Relaxed point defects in MgGeN2 (Pna21)

Each is one defect in a periodic cell, named by the atoms that it adds and removes. Nearby atoms may have rearranged, and its site needn't be the most stable one. Unless it was free, the lattice is the bulk crystal's, which may come from another functional.

One N vacancy (Ge16Mg16N31, net moment 1 μB), relaxed in r2SCAN+rVV10:
63
Lattice="-5.4865 -6.5965 5.16 5.4865 -6.5965 5.16 5.4865 6.5965 5.16" pbc="T T T"
Mg 2.295 -2.496 2.58
Mg -0.471 -0.802 2.588
Ge 2.299 0.771 2.564
N -0.324 -3.994 4.479
N 2.415 0.692 4.46
N 2.192 -2.349 4.67
N 4.944 -0.953 4.692
N -0.544 -0.926 4.663
N 4.954 5.681 4.727
Mg 3.207 2.475 5.136
Mg 0.459 -5.786 5.159
Mg -2.263 -4.108 5.178
Mg 3.193 -4.105 5.178
Ge 0.406 -2.457 5.2
Ge 3.147 -0.832 5.196
N -2.332 -7.358 7.054
N 3.076 -7.279 7.067
N 0.301 -2.578 7.056
N 5.802 -2.645 7.058
N 3.075 -0.702 7.056
N 5.82 4.017 7.069
N 3.302 2.35 7.245
N 0.528 -5.658 7.256
N -2.195 -4.264 7.259
N 3.183 -4.197 7.269
N 6.036 0.95 7.258
Mg 2.293 -9.083 7.737
Ge 5.029 -4.226 7.741
Mg 7.75 -2.517 7.74
Mg 5.028 -0.84 7.725
Mg -0.431 -7.426 7.762
Ge 2.309 -5.749 7.785
Ge -0.413 -4.131 7.778
Mg 2.244 -2.451 7.752
Mg -0.481 -0.811 7.761
Ge 2.355 0.832 7.783
Ge 7.824 0.826 7.78
Ge 5.086 2.471 7.785
N -0.335 -10.598 9.64
N 2.4 -5.894 9.642
N -0.325 -3.988 9.639
N 5.158 -4.016 9.627
N 2.44 0.702 9.648
N 7.901 0.708 9.638
N 2.199 -8.95 9.833
N 2.192 -2.344 9.836
N 7.695 -2.347 9.836
N 4.954 -0.959 9.811
Mg 0.494 -12.354 10.268
Mg 0.457 -5.777 10.327
Mg 5.965 -5.772 10.346
Mg 3.209 -4.113 10.302
Ge 5.899 -2.481 10.344
Ge 0.41 -9.07 10.373
Ge 3.144 -7.423 10.36
Ge 0.414 -2.463 10.373
Ge 3.179 -0.847 10.365
Ge 8.629 -0.82 10.37
N 3.062 -7.313 12.221
N 5.838 -2.607 12.209
N 6.042 -5.657 12.443
N 3.299 -4.258 12.405
Ge 5.083 -4.127 12.936
